Relaxed crystal structures

ZnTe (F-43m), relaxed in PBE:
{"group": "F-43m", "cell": {"a": 6.181}, "sites": [["Zn", "4a", 0, 0, 0], ["Te", "4c", 0.25, 0.25, 0.25]]}

MgTe (F-43m), relaxed in PBE:
{"group": "F-43m", "cell": {"a": 6.509}, "sites": [["Mg", "4a", 0, 0, 0], ["Te", "4c", 0.25, 0.25, 0.25]]}

BeTe (F-43m), relaxed in PBE:
{"group": "F-43m", "cell": {"a": 5.665}, "sites": [["Be", "4a", 0, 0, 0], ["Te", "4c", 0.25, 0.25, 0.25]]}

AlAs (F-43m), relaxed in PBE:
{"group": "F-43m", "cell": {"a": 5.729}, "sites": [["Al", "4a", 0, 0, 0], ["As", "4c", 0.25, 0.25, 0.25]]}

CaTe (F-43m), relaxed in PBE:
{"group": "F-43m", "cell": {"a": 7.105}, "sites": [["Ca", "4a", 0, 0, 0], ["Te", "4c", 0.25, 0.25, 0.25]]}

CsAu (F-43m), relaxed in PBE:
{"group": "F-43m", "cell": {"a": 8.25}, "sites": [["Cs", "4a", 0, 0, 0], ["Au", "4c", 0.25, 0.25, 0.25]]}

RbAu (F-43m), relaxed in PBE:
{"group": "F-43m", "cell": {"a": 7.936}, "sites": [["Rb", "4a", 0, 0, 0], ["Au", "4c", 0.25, 0.25, 0.25]]}

CsAg (F-43m), relaxed in PBE:
{"group": "F-43m", "cell": {"a": 8.604}, "sites": [["Cs", "4a", 0, 0, 0], ["Ag", "4c", 0.25, 0.25, 0.25]]}

CdTe (F-43m), relaxed in PBE:
{"group": "F-43m", "cell": {"a": 6.618}, "sites": [["Cd", "4a", 0, 0, 0], ["Te", "4c", 0.25, 0.25, 0.25]]}
